Relaxed surfaces of Te3Sc2 (R-3m)

Miller indices refer to the conventional cell with roughly a = 4.1 Å, c = 31.3 Å. A slab's termination, or an adsorbate's site, needn't be the most stable one. Unless it was free, the lattice is the bulk crystal's, which may come from another functional.

A (0001) slab (4 Sc and 6 Te atoms), relaxed in r2SCAN:
10
Lattice="4.1506 0 0 -2.0753 3.5945 0 0 0 32.1882" pbc="T T F"
Te 0 0 7.456
Sc 2.075 1.198 8.972
Te 0 2.396 10.885
Sc 0 0 12.795
Te 2.075 1.198 14.314
Te 0 2.396 17.874
Sc 0 0 19.393
Te 2.075 1.198 21.304
Sc 0 2.396 23.216
Te 0 0 24.732
